Relaxed structures from a DFT study of an O vacancy near the interface of amorphous Al2O3 on amorphous SiO2

They can include metastable forms and reference structures, such as a clean host or a free molecule. Learned potentials proposed many of the starting structures, and made any amorphous part.

A periodic cell (Al52O147Si35), relaxed in r2SCAN:
234
Lattice="11 0 0 0 11 0 0 0 24.3453" pbc="T T T"
Al 2.381 8.483 0.03
Al 5.376 1.012 0.129
Al 2.506 2.906 0.122
O 2.89 6.354 0.201
Si 7.129 7.439 0.249
O 4.189 8.732 0.349
O 1.036 1.968 0.362
Si 8.895 5.177 0.412
O 4.087 2.164 0.49
Al 5.996 4.838 0.591
O 2.396 10.343 0.598
Al 0.875 0.238 0.777
Al 10.512 2.827 0.862
O 7.648 4.371 1.14
O 9.455 1.549 1.234
O 6.072 6.566 1.184
Al 9.855 7.802 1.218
O 8.093 8.345 1.239
O 9.54 6.079 1.635
Al 3.852 10.03 1.618
O 5.162 0.208 1.74
O 1.865 8.045 1.675
O 2.645 3.677 1.754
Al 2.398 6.374 1.921
O 5.432 4.124 2.081
Al 4.184 2.945 2.166
O 10.924 3.576 2.409
O 0.641 10.89 2.531
Al 8.52 1.31 2.634
O 10.517 8.556 2.603
Al 7.418 9.119 2.837
O 7.518 10.864 2.83
O 1.197 5.571 2.904
Al 5.444 6.806 2.925
O 5.801 8.498 2.94
Al 1.263 9.207 2.887
Al 7.131 4.128 3.005
Al 10.324 5.191 2.967
O 7.071 2.296 3.113
Al 1.539 3.727 3.155
O 3.694 6.471 3.182
O 3.075 9.88 3.181
Al 5.928 0.875 3.279
O 4.384 1.99 3.626
O 8.768 4.424 3.661
O 6.371 5.63 3.934
Al 0.31 0.874 3.954
O 9.625 1.434 4.027
O 1.571 2.078 3.984
O 8.377 8.368 4.082
O 10.181 6.273 4.331
Al 10.194 8.004 4.334
O 2.761 4.098 4.419
O 0.982 8.555 4.516
Al 3.861 10.279 4.698
O 5.539 10.841 4.691
Al 3.044 5.776 4.776
Al 3.136 2.351 4.996
Al 9.106 5.182 5.326
Al 9.518 2.385 5.538
O 0.218 10.888 5.475
O 2.961 0.526 5.585
O 3.556 8.785 5.615
O 4.409 5.705 5.827
Al 6.22 5.929 5.774
Al 7.881 8.209 5.801
O 8.322 3.622 6.002
O 8.013 6.384 6.037
Al 1.867 8.313 5.975
O 1.982 6.571 6.106
O 6.101 7.718 6.148
O 7.956 10.021 6.11
Al 6.494 0.026 6.244
O 9.833 8.341 6.173
Al 9.677 10.384 6.472
Al 1.58 0.13 6.596
O 6.491 1.658 6.654
O 3.515 2.953 6.679
O 10.306 5.406 6.689
O 9.424 1.175 6.808
Al 4.721 8.497 6.896
Al 10.962 3.808 6.951
O 6.095 4.592 7.039
Al 7.1 3.151 7.156
Al 4.328 4.533 7.271
O 1.682 9.491 7.349
O 5.586 9.972 7.26
Al 9.785 6.84 7.594
O 1.264 1.413 7.731
O 1.518 4.185 7.652
Al 1.801 5.897 7.813
O 10.136 10.423 8.21
Al 2.499 2.783 8.254
O 3.506 5.844 8.324
Al 10.493 1.275 8.367
O 10.128 3.069 8.407
O 0.434 6.925 8.432
O 8.743 8.081 8.501
O 3.983 8.722 8.525
O 8.713 5.659 8.739
O 7.356 3.277 8.96
O 4.236 3.592 8.973
Al 2.417 9.364 9.015
Al 5.699 9.584 9.001
Al 8.928 9.665 9.238
O 7.315 10.361 9.322
Al 8.986 4.013 9.352
Al 7.729 6.96 9.4
O 6.207 7.888 9.614
O 5.043 0.094 9.713
Al 5.82 3.626 9.827
O 1.909 2.702 9.944
O 2.417 10.836 9.972
Al 3.691 5.305 10.122
O 10.822 0.991 10.201
O 1.729 5.422 10.164
Al 0.659 6.849 10.212
O 1.873 8.182 10.291
O 5.6 5.267 10.385
Al 6.657 0.624 10.508
Al 1.568 1.213 10.825
O 8.28 1.201 10.929
O 9.787 4.139 10.9
O 9.494 9.834 10.856
O 5.9 2.386 11.102
O 7.767 6.712 11.133
O 3.984 6.84 11.113
Al 4.013 10.807 11.109
Si 9.631 0.381 11.223
Al 5.842 6.944 11.217
O 10.304 7.224 11.164
Al 1.484 3.935 11.273
Si 2.912 7.956 11.607
O 3.299 4.131 11.677
O 3.676 9.294 11.863
O 5.795 10.899 11.94
O 3.071 0.956 12.074
Si 9.044 7.052 12.137
O 0.923 2.341 12.202
O 7.583 3.965 12.219
Si 9.165 4.272 12.392
Si 6.423 2.95 12.592
O 0.886 4.929 12.612
O 10.16 0.596 12.737
O 1.977 7.358 12.76
O 6.008 7.749 12.779
O 9.248 5.736 13.051
O 8.578 8.233 13.131
Si 10.765 1.988 13.323
O 5.3 3.862 13.318
Si 3.692 4.015 13.271
O 9.707 3.175 13.415
Si 6.086 0.232 13.498
O 6.845 1.68 13.508
Si 1.628 5.968 13.562
Si 3.233 1.092 13.707
Si 7.082 8.399 13.785
O 3.108 2.678 14.005
O 3.063 5.3 14.037
O 6.895 10.004 14.113
O 4.647 0.482 14.189
O 2.125 0.203 14.463
O 0.676 6.41 14.769
O 0.148 1.744 14.865
O 7.044 7.715 15.251
Si 1.057 0.638 15.603
O 0.233 10.384 16.149
Si 10.984 6.529 16.203
O 9.805 5.439 16.445
O 10.34 7.999 16.437
O 1.829 1.317 16.826
Si 6.871 7.845 16.844
O 5.402 7.295 17.242
O 1.144 6.298 17.294
Si 10.684 9.346 17.258
O 7.092 9.425 17.293
O 8.167 1.193 17.607
O 7.803 6.737 17.568
O 1.719 3.756 17.679
Si 8.849 5.53 17.759
O 3.215 8.345 17.923
O 8.204 4.025 17.965
Si 1.877 2.228 18.134
O 9.443 9.975 18.057
Si 7.965 10.592 18.071
Si 1.868 5.251 18.264
O 3.424 5.705 18.286
Si 4.223 7.127 18.298
O 0.721 9 18.433
Si 8.023 2.527 18.593
O 3.311 2.008 18.858
O 9.762 6.079 18.991
Si 2.208 9.004 18.994
O 0.759 1.724 19.223
O 6.535 2.293 19.23
O 2.628 10.516 19.282
O 7.286 10.768 19.547
O 1.123 5.238 19.715
O 4.727 7.284 19.85
Si 3.341 0.794 19.933
O 9.068 2.435 19.857
O 4.844 0.411 20.238
Si 6.347 0.956 20.151
Si 10.682 5.748 20.283
O 2.332 8.107 20.339
Si 0.817 1.413 20.832
O 9.731 4.717 21.079
Si 3.666 7.532 21.059
O 2.405 1.245 21.205
Si 9.594 3.146 21.23
O 0.002 0.123 21.337
O 0.001 6.849 21.388
O 0.091 2.631 21.597
O 6.656 1.343 21.659
O 3.377 6.209 21.924
O 4.292 8.653 22.044
O 9.919 8.989 22.135
O 8.579 2.853 22.45
Si 0.021 7.889 22.607
Si 10.119 10.521 22.572
O 8.695 0.246 22.761
Si 7.73 1.531 22.831
O 1.528 8.398 22.905
O 2.496 4.079 23.243
Si 3.433 5.378 23.307
Si 5.056 9.168 23.337
O 5.145 10.738 23.361
O 6.463 8.375 23.499
O 4.965 4.923 23.602
O 8.005 6.256 23.875
O 10.829 10.495 24.011
O 10.514 7.378 24.055
O 6.895 1.757 24.191
O 10.006 4.191 24.234

A periodic cell (Al52O147Si35, charge +2), relaxed in r2SCAN:
234
Lattice="11 0 0 0 11 0 0 0 24.3453" pbc="T T T"
Al 5.342 1.134 0.023
Al 2.358 2.834 0.026
O 10.508 10.08 0.038
O 0.782 2.04 0.225
Si 6.951 7.529 0.242
O 3.852 9.04 0.19
O 3.985 2.184 0.426
O 3.091 6.135 0.359
Si 8.755 5.353 0.49
O 2.027 10.671 0.605
Al 5.923 4.9 0.679
Al 10.397 2.993 0.846
Al 0.33 0.422 0.928
Al 9.825 8.143 0.97
O 7.995 8.465 1.136
O 5.926 6.658 1.216
O 9.624 1.483 1.306
O 7.586 4.537 1.371
O 1.765 8.214 1.524
Al 3.588 10.338 1.468
O 5.07 0.278 1.633
O 9.43 6.321 1.629
O 2.396 3.458 1.727
Al 2.454 6.615 1.858
Al 4.021 2.952 2.107
O 5.283 4.134 2.123
O 10.706 3.807 2.44
O 10.456 8.597 2.531
Al 8.439 1.313 2.571
O 0.47 0.005 2.675
Al 10.503 5.55 2.747
O 7.45 10.884 2.743
O 1.243 5.717 2.773
Al 7.394 9.148 2.762
Al 1.175 9.322 2.843
Al 5.378 6.926 2.944
O 6.961 2.284 2.961
O 5.794 8.584 2.999
Al 5.833 0.894 3.147
Al 1.412 3.823 3.114
Al 6.948 4.124 3.123
O 2.963 10.042 3.085
O 3.631 6.677 3.236
O 4.194 1.982 3.576
O 6.268 5.704 3.923
O 8.354 8.405 4.029
Al 0.116 0.979 4.089
O 9.408 1.471 4.063
O 1.236 2.321 4.191
Al 10.138 8.029 4.235
O 8.32 3.997 4.337
O 2.739 4.195 4.263
O 10.023 6.22 4.266
O 0.942 8.524 4.428
Al 3.774 10.466 4.585
O 5.483 10.985 4.648
Al 3.038 5.839 4.744
Al 2.939 2.474 4.966
O 2.878 0.664 5.544
Al 8.723 2.362 5.469
Al 9.032 5.277 5.46
O 3.51 8.962 5.517
O 0.219 10.858 5.473
Al 7.753 8.264 5.697
Al 6.11 5.995 5.751
O 4.341 5.725 5.869
Al 1.872 8.379 5.889
O 7.859 6.456 6.007
O 1.921 6.614 6.033
O 5.997 7.841 6.042
O 7.941 10.085 6.025
Al 6.53 0.154 6.107
O 9.848 8.469 6.086
O 7.037 1.876 6.178
Al 9.653 10.495 6.407
Al 1.561 0.171 6.602
O 3.14 3.17 6.639
O 9.568 1.296 6.671
O 8.79 3.777 6.656
O 10.196 5.744 6.801
Al 4.703 8.738 6.777
O 6.056 4.546 6.973
O 5.595 10.194 7.203
Al 7.187 3.28 7.336
Al 4.239 4.507 7.291
O 1.699 9.52 7.324
Al 10.108 7.348 7.455
Al 1.622 5.842 7.679
O 1.181 1.409 7.751
O 0.906 4.231 7.84
Al 10.039 4.336 7.948
Al 2.148 2.915 8.249
O 10.008 10.408 8.164
O 3.271 5.69 8.319
Al 10.465 1.22 8.38
O 0.568 7.109 8.439
O 4.053 8.765 8.439
O 8.868 7.903 8.585
O 9.821 2.791 8.815
O 4.121 3.452 8.862
Al 5.754 9.559 8.95
O 7.071 2.965 9.049
Al 2.479 9.4 8.997
O 8.717 5.094 9.06
O 7.344 10.377 9.23
Al 8.885 9.573 9.257
Al 7.86 6.654 9.385
O 6.347 7.804 9.491
O 5.096 0.073 9.682
Al 5.556 3.529 9.85
O 2.507 10.873 9.949
O 1.759 2.749 9.992
Al 8.692 3.294 10.091
O 10.924 0.813 10.238
Al 3.534 5.335 10.175
O 5.512 5.223 10.286
O 1.63 5.467 10.312
Al 0.699 6.949 10.258
O 1.914 8.273 10.309
Al 6.69 0.666 10.411
O 8.4 1.373 10.701
Al 1.631 1.213 10.871
O 9.335 9.857 10.889
O 3.997 6.899 11.03
O 5.868 2.354 11.145
O 10.17 3.925 11.117
O 7.759 6.597 11.135
Al 5.859 6.933 11.116
O 10.269 7.198 11.15
Al 4.084 10.826 11.101
Si 9.659 0.383 11.204
Al 1.222 3.931 11.32
O 3.319 4.138 11.624
Si 2.956 8.004 11.62
O 7.876 3.75 11.891
O 3.728 9.335 11.895
O 5.953 10.909 11.879
O 3.157 0.999 12.049
Si 9.016 7.003 12.139
O 0.925 2.215 12.329
Si 6.545 2.969 12.525
Si 9.418 4.223 12.535
O 1.986 7.331 12.7
O 6.013 7.779 12.668
O 9.974 0.623 12.758
O 0.914 4.856 12.799
O 9.236 5.699 13.084
O 8.56 8.177 13.127
O 5.493 4.012 13.168
Si 3.838 4.08 13.181
Si 6.205 0.252 13.448
Si 10.75 1.886 13.44
O 6.972 1.718 13.452
O 9.748 3.139 13.643
Si 1.734 5.967 13.6
Si 3.347 1.153 13.687
Si 7.05 8.386 13.745
O 3.327 2.746 13.959
O 3.229 5.37 13.955
O 4.766 0.519 14.114
O 6.961 10.001 14.076
O 2.259 0.272 14.47
O 0.846 6.448 14.83
O 0.124 1.529 14.949
O 6.921 7.683 15.193
Si 1.156 0.503 15.64
O 0.43 10.156 16.096
Si 0.074 6.413 16.232
O 9.884 5.313 16.349
O 10.398 7.855 16.509
Si 6.865 7.738 16.808
O 1.847 1.176 16.908
O 1.193 6.089 17.333
O 5.434 7.149 17.285
Si 10.763 9.235 17.25
O 7.132 9.303 17.287
O 7.855 6.609 17.409
O 8.192 1.094 17.554
Si 8.881 5.394 17.634
O 8.225 3.899 17.836
O 1.638 3.546 17.891
O 3.193 8.122 17.909
O 9.506 9.928 17.961
Si 8.008 10.494 18.026
Si 1.851 2.004 18.273
O 3.462 5.503 18.341
Si 4.24 6.946 18.32
Si 1.893 5.074 18.352
Si 8.06 2.434 18.527
O 0.747 8.948 18.485
O 9.763 5.896 18.905
O 3.294 1.845 18.989
Si 2.246 8.835 18.998
O 6.581 2.204 19.186
O 0.784 1.316 19.335
O 2.807 10.292 19.329
O 7.356 10.686 19.519
O 9.119 2.392 19.799
O 1.142 5.184 19.794
O 4.736 7.165 19.872
Si 3.404 0.602 20.02
Si 6.422 0.881 20.122
Si 10.654 5.664 20.228
O 4.934 0.336 20.317
O 2.307 7.917 20.334
Si 0.869 1.232 20.975
O 9.748 4.65 21.101
Si 3.68 7.474 21.065
Si 9.7 3.064 21.167
O 10.865 6.889 21.231
O 2.447 0.97 21.32
O 0.239 2.629 21.462
O 6.803 1.32 21.608
O 0.009 0.154 21.851
O 4.205 8.761 21.915
O 3.456 6.245 22.063
O 9.736 8.95 22.153
O 8.829 2.654 22.471
Si 10.882 7.831 22.497
Si 7.766 1.511 22.849
O 1.335 8.484 22.816
Si 9.959 10.383 22.809
O 8.573 0.13 23.073
O 2.497 4.056 23.208
Si 4.875 9.31 23.238
O 5.081 10.875 23.25
Si 3.51 5.297 23.364
O 6.219 8.451 23.541
O 5.043 4.784 23.593
O 7.79 6.301 23.907
O 10.401 7.261 23.942
O 6.89 1.869 24.167
O 9.79 4.312 24.272
Al 2.034 8.983 24.267

A periodic cell (Al52O147Si35, charge +1, net moment 1 μB), relaxed in r2SCAN:
234
Lattice="11 0 0 0 11 0 0 0 24.3453" pbc="T T T"
Al 5.403 1.113 0.042
Al 2.447 2.826 0.006
O 0.848 2.068 0.168
O 3.826 9.018 0.212
Si 6.984 7.544 0.252
O 4.112 2.248 0.404
Si 8.729 5.276 0.402
O 3.069 6.078 0.385
Al 5.851 4.921 0.628
O 2.24 10.835 0.719
Al 10.442 2.952 0.801
Al 0.506 0.504 0.979
Al 9.82 7.841 1.137
O 7.519 4.478 1.198
O 5.939 6.659 1.191
O 8.05 8.415 1.187
O 9.722 1.437 1.366
O 1.742 8.262 1.5
Al 3.723 10.279 1.529
O 9.398 6.147 1.644
O 5.166 0.3 1.672
O 2.45 3.405 1.713
Al 2.327 6.604 1.837
Al 4.076 2.949 2.111
O 5.304 4.153 2.099
O 10.764 3.66 2.394
O 10.473 8.602 2.54
Al 8.528 1.349 2.639
O 1.107 5.658 2.714
O 0.543 10.995 2.703
Al 7.441 9.168 2.787
O 7.527 10.919 2.812
Al 10.214 5.268 2.94
Al 5.333 6.945 2.912
Al 1.235 9.318 2.862
Al 7.016 4.222 3.014
O 5.824 8.595 2.955
O 7.065 2.357 3.055
Al 1.446 3.853 3.059
O 3.049 9.982 3.124
Al 5.896 0.946 3.206
O 3.572 6.699 3.203
O 4.282 1.998 3.587
O 8.639 4.479 3.817
O 6.217 5.708 3.887
O 8.406 8.404 4.045
Al 0.198 0.971 4.112
O 9.485 1.505 4.153
O 1.294 2.326 4.186
O 2.792 4.207 4.21
Al 10.217 8.034 4.249
O 10.21 6.287 4.361
O 0.998 8.541 4.435
Al 3.838 10.406 4.629
Al 3.046 5.846 4.733
O 5.541 10.958 4.667
Al 2.982 2.476 4.933
Al 9.106 5.297 5.396
O 2.931 0.644 5.527
O 0.264 10.836 5.486
O 3.532 8.91 5.553
Al 8.836 2.02 5.7
Al 6.11 5.968 5.72
Al 7.757 8.2 5.689
O 4.33 5.778 5.896
O 7.871 6.402 5.914
Al 1.883 8.351 5.915
O 1.915 6.585 6.037
O 6.011 7.815 5.987
Al 6.572 0.027 6.145
O 9.952 8.42 6.124
O 8.004 9.988 6.092
O 7.125 1.724 6.229
O 8.8 3.664 6.417
Al 9.759 10.284 6.517
Al 1.623 0.154 6.593
O 3.126 3.166 6.59
O 6.024 4.377 6.735
O 9.652 1.066 6.839
O 10.169 5.671 6.829
Al 4.711 8.625 6.819
Al 4.254 4.458 7.244
O 5.579 10.112 7.202
Al 7.198 3.239 7.261
O 1.697 9.508 7.325
Al 10.107 7.28 7.498
Al 1.653 5.796 7.674
O 1.246 1.346 7.789
O 0.951 4.178 7.826
Al 10.114 4.247 7.928
Al 2.217 2.871 8.255
O 3.287 5.606 8.333
O 10.093 10.228 8.284
O 0.602 7.065 8.424
O 4.002 8.738 8.444
Al 10.549 1.076 8.475
O 8.834 7.823 8.584
O 9.865 2.684 8.749
O 4.168 3.328 8.768
O 7.094 2.968 8.984
Al 2.453 9.384 9.002
Al 5.739 9.599 8.963
O 8.873 4.948 9.075
Al 7.739 6.46 9.177
O 7.361 10.444 9.156
Al 8.821 9.478 9.303
O 6.265 8.012 9.618
O 5.088 0.122 9.653
Al 5.569 3.522 9.789
O 1.779 2.724 9.999
Al 8.756 3.268 10.026
O 2.51 10.853 9.966
Al 3.53 5.358 10.205
Al 0.697 6.93 10.236
O 10.944 0.754 10.297
O 5.434 5.197 10.28
O 1.633 5.457 10.32
O 1.886 8.273 10.328
Al 6.705 0.691 10.359
O 8.422 1.385 10.684
Al 1.658 1.197 10.895
O 9.239 9.853 10.934
O 7.73 6.549 10.993
O 3.974 6.913 11.04
O 5.892 2.359 11.097
O 10.222 3.84 11.117
Al 5.854 6.987 11.058
O 10.261 7.197 11.095
Al 4.101 10.819 11.081
Si 9.632 0.362 11.228
Al 1.239 3.915 11.322
O 3.3 4.125 11.631
Si 2.941 8.017 11.632
O 5.97 10.903 11.833
O 7.9 3.73 11.859
O 3.708 9.351 11.916
O 3.204 1.016 12.034
Si 8.968 6.963 12.013
O 0.953 2.183 12.355
Si 6.564 2.963 12.48
Si 9.43 4.192 12.498
O 1.988 7.337 12.727
O 5.99 7.74 12.653
O 9.952 0.627 12.778
O 0.921 4.845 12.801
O 9.226 5.683 12.99
O 8.537 8.127 13.03
O 5.508 3.997 13.139
Si 3.855 4.079 13.173
Si 6.231 0.233 13.401
O 6.988 1.705 13.406
Si 10.754 1.882 13.442
O 9.764 3.146 13.647
Si 1.736 5.96 13.598
Si 3.392 1.158 13.667
Si 7.054 8.352 13.684
O 3.367 2.744 13.969
O 3.235 5.361 13.956
O 6.978 9.971 14.025
O 4.803 0.504 14.093
O 2.295 0.288 14.447
O 0.841 6.43 14.833
O 0.133 1.525 14.953
O 6.942 7.632 15.129
Si 1.211 0.537 15.622
O 0.542 10.166 16.088
Si 0.07 6.457 16.231
O 9.891 5.347 16.385
O 10.403 7.909 16.497
Si 6.889 7.769 16.732
O 1.904 1.251 16.868
O 7.202 9.349 17.092
Si 10.803 9.289 17.225
O 1.196 6.202 17.344
O 5.445 7.278 17.273
O 7.847 6.648 17.4
O 8.123 1.165 17.502
Si 8.87 5.437 17.656
O 1.796 3.664 17.802
O 8.174 3.954 17.869
O 3.237 8.301 17.946
O 9.54 10.05 17.853
Si 8.012 10.534 17.886
Si 1.979 2.125 18.201
Si 1.938 5.185 18.326
O 3.488 5.654 18.315
Si 4.264 7.094 18.326
Si 8.081 2.463 18.535
O 0.754 9.031 18.496
O 3.431 1.895 18.887
O 9.755 5.961 18.92
Si 2.249 8.956 19.041
O 0.892 1.563 19.297
O 7.299 10.581 19.344
O 6.72 2.178 19.405
O 2.766 10.418 19.443
O 9.267 2.422 19.672
O 1.161 5.233 19.76
O 4.745 7.246 19.886
Si 3.473 0.737 20.02
Si 6.524 0.744 20.16
Si 10.68 5.72 20.223
O 2.309 7.984 20.333
O 4.977 0.409 20.375
Si 0.953 1.341 20.914
Si 9.65 3.091 21.108
O 9.814 4.665 21.07
Si 3.668 7.516 21.081
O 2.548 1.261 21.284
O 10.857 6.922 21.261
O 0.283 0.009 21.552
O 7.101 0.71 21.649
O 0.095 2.524 21.59
O 4.245 8.764 21.936
O 3.398 6.263 22.035
O 8.498 2.816 22.208
O 9.836 9.026 22.256
Si 10.936 7.839 22.558
Si 10.314 10.474 22.731
Si 7.902 1.448 22.807
O 1.429 8.402 22.85
O 9.151 0.483 23.151
O 2.509 4.043 23.171
Si 3.474 5.321 23.343
Si 4.85 9.315 23.289
O 5.003 10.888 23.28
O 5.031 4.848 23.512
O 6.247 8.529 23.609
O 7.847 6.353 23.873
O 10.44 7.255 23.995
O 6.991 1.724 24.111
O 9.753 4.214 24.194
O 0.057 10.204 24.204
Al 1.898 9.196 24.293

A periodic cell (Al52O147Si35, charge +1, net moment 1 μB), relaxed in r2SCAN:
234
Lattice="11 0 0 0 11 0 0 0 24.3453" pbc="T T T"
Al 2.472 2.827 0.039
Al 5.401 1.068 0.051
O 0.89 2.047 0.206
Si 7.002 7.522 0.245
O 3.827 8.979 0.216
O 4.14 2.237 0.413
Si 8.75 5.25 0.371
O 3.061 6.081 0.364
Al 5.857 4.905 0.595
O 2.25 10.8 0.746
Al 10.472 2.927 0.811
Al 0.527 0.481 1.007
O 7.524 4.444 1.135
O 5.958 6.632 1.182
Al 9.825 7.821 1.152
O 8.051 8.386 1.204
O 9.74 1.414 1.366
O 1.736 8.233 1.514
O 9.428 6.115 1.606
Al 3.725 10.223 1.55
O 5.155 0.262 1.682
O 2.51 3.428 1.743
Al 2.339 6.575 1.835
Al 4.125 2.931 2.114
O 5.33 4.164 2.097
O 10.823 3.625 2.395
Al 8.537 1.301 2.624
O 10.467 8.569 2.57
O 1.146 5.628 2.74
O 0.535 10.956 2.728
Al 7.428 9.127 2.816
O 7.517 10.881 2.8
Al 10.261 5.248 2.901
Al 5.352 6.895 2.905
Al 1.213 9.28 2.883
O 7.078 2.324 3.034
Al 7.052 4.194 2.96
O 5.808 8.553 2.971
Al 1.482 3.804 3.102
O 3.047 9.923 3.144
Al 5.912 0.906 3.206
O 3.592 6.648 3.191
O 4.339 1.99 3.596
O 8.674 4.473 3.684
O 6.292 5.703 3.898
Al 0.206 0.957 4.133
O 9.473 1.425 4.146
O 1.405 2.223 4.136
O 8.384 8.388 4.082
O 2.765 4.174 4.322
O 10.189 6.277 4.305
Al 10.195 8.011 4.296
O 0.974 8.554 4.486
Al 3.848 10.339 4.638
Al 3.042 5.84 4.737
O 5.545 10.904 4.664
Al 3.072 2.418 4.952
Al 9.11 5.214 5.298
O 2.949 0.574 5.544
O 0.233 10.85 5.546
O 3.568 8.853 5.583
Al 8.818 2.011 5.666
Al 6.181 5.995 5.715
O 4.385 5.775 5.827
Al 7.906 8.204 5.793
Al 1.885 8.338 5.942
O 7.987 6.377 6.011
Al 6.567 0.003 6.141
O 1.97 6.595 6.078
O 8.026 10.019 6.117
O 8.543 3.669 6.175
O 6.12 7.785 6.153
O 9.851 8.306 6.184
O 7.049 1.698 6.253
Al 1.626 0.136 6.611
O 3.494 2.996 6.626
O 10.338 5.391 6.647
Al 9.769 10.266 6.564
O 9.551 1.092 6.91
O 6.074 4.562 6.907
Al 4.744 8.609 6.857
Al 10.841 3.756 7.029
Al 7.145 3.252 7.172
Al 4.308 4.549 7.235
O 5.612 10.104 7.244
O 1.724 9.488 7.345
O 1.445 4.15 7.647
Al 9.81 6.806 7.604
Al 1.762 5.867 7.749
O 1.298 1.399 7.76
Al 2.494 2.794 8.258
O 3.456 5.79 8.313
O 10.208 10.334 8.297
O 0.435 6.887 8.434
Al 10.561 1.208 8.453
O 10.095 3.001 8.474
O 8.777 8.038 8.521
O 4.041 8.766 8.494
O 8.697 5.589 8.713
O 7.302 3.24 8.945
O 4.252 3.525 8.906
Al 2.459 9.374 9.014
Al 5.746 9.595 8.993
Al 8.969 9.607 9.313
O 7.367 10.343 9.33
Al 8.963 3.965 9.415
Al 7.738 6.916 9.386
O 6.233 7.875 9.576
O 5.101 0.103 9.719
Al 5.765 3.587 9.853
O 1.917 2.705 9.957
O 2.472 10.85 9.964
Al 3.653 5.321 10.132
O 1.728 5.413 10.199
Al 0.675 6.845 10.216
O 10.876 0.945 10.259
O 5.573 5.25 10.342
O 1.89 8.186 10.263
Al 6.705 0.605 10.54
Al 1.623 1.212 10.859
O 8.329 1.211 10.918
O 9.806 4.126 10.926
O 9.495 9.825 10.934
O 5.921 2.366 11.125
O 7.763 6.662 11.115
O 3.987 6.854 11.078
O 10.288 7.212 11.128
Al 4.058 10.812 11.115
Al 5.84 6.934 11.178
Si 9.661 0.374 11.278
Al 1.493 3.926 11.301
Si 2.918 7.964 11.595
O 3.325 4.127 11.672
O 3.682 9.3 11.851
O 5.829 10.881 11.953
O 3.11 0.961 12.078
Si 9.04 7.035 12.122
O 0.949 2.333 12.227
O 7.612 3.942 12.223
Si 9.19 4.265 12.424
Si 6.451 2.934 12.617
O 0.901 4.912 12.641
O 1.972 7.347 12.725
O 5.989 7.766 12.711
O 10.169 0.61 12.791
O 9.264 5.738 13.053
O 8.556 8.217 13.1
O 5.328 3.859 13.321
Si 3.721 4.021 13.273
Si 10.799 1.997 13.367
Si 6.108 0.21 13.519
O 6.877 1.657 13.518
O 9.736 3.18 13.452
Si 1.649 5.97 13.567
Si 3.258 1.099 13.719
Si 7.057 8.365 13.752
O 3.135 2.687 14.006
O 3.099 5.319 14.019
O 6.891 9.963 14.126
O 4.67 0.485 14.197
O 2.146 0.209 14.459
O 0.712 6.429 14.773
O 0.204 1.77 14.903
O 6.973 7.589 15.165
Si 1.079 0.616 15.615
O 0.214 10.355 16.076
Si 0.011 6.481 16.21
O 9.824 5.384 16.384
O 10.396 7.953 16.493
Si 6.861 7.751 16.764
O 1.85 1.222 16.878
O 7.146 9.34 17.099
Si 10.719 9.346 17.24
O 1.161 6.195 17.291
O 5.407 7.247 17.252
O 8.121 1.133 17.549
O 7.807 6.651 17.476
Si 8.838 5.437 17.68
O 1.734 3.656 17.779
O 8.163 3.941 17.878
O 3.226 8.305 17.926
Si 7.943 10.506 17.936
O 9.446 9.951 18.01
Si 1.934 2.121 18.197
Si 1.892 5.181 18.288
O 3.443 5.644 18.274
Si 4.226 7.077 18.308
O 0.793 9.149 18.415
Si 8.075 2.455 18.557
O 3.39 1.918 18.88
O 9.74 5.952 18.931
Si 2.259 8.996 19.017
O 0.857 1.562 19.305
O 7.153 10.566 19.347
O 6.714 2.191 19.429
O 2.822 10.431 19.451
O 9.256 2.432 19.694
O 1.141 5.243 19.736
O 4.699 7.22 19.869
Si 3.449 0.784 20.039
Si 6.488 0.768 20.196
Si 10.669 5.723 20.232
O 2.282 8.015 20.308
O 4.94 0.532 20.48
Si 0.919 1.351 20.924
Si 9.625 3.102 21.133
O 9.805 4.675 21.092
Si 3.627 7.509 21.066
O 2.509 1.293 21.29
O 10.857 6.93 21.261
O 0.272 0.006 21.552
O 0.063 2.525 21.615
O 7.141 0.682 21.651
O 4.242 8.729 21.935
O 3.342 6.247 22.009
O 8.463 2.828 22.224
O 9.832 9.032 22.266
Si 10.939 7.847 22.559
Si 10.318 10.476 22.745
Si 7.905 1.44 22.823
O 1.435 8.407 22.842
O 9.173 0.502 23.168
O 2.509 4.024 23.182
Si 3.458 5.317 23.326
Si 4.848 9.277 23.291
O 5.003 10.851 23.283
O 5.021 4.859 23.486
O 6.252 8.503 23.607
O 7.871 6.343 23.853
O 10.455 7.268 23.998
O 6.986 1.689 24.124
O 9.786 4.183 24.189
O 0.069 10.199 24.212
Al 1.896 9.172 24.306
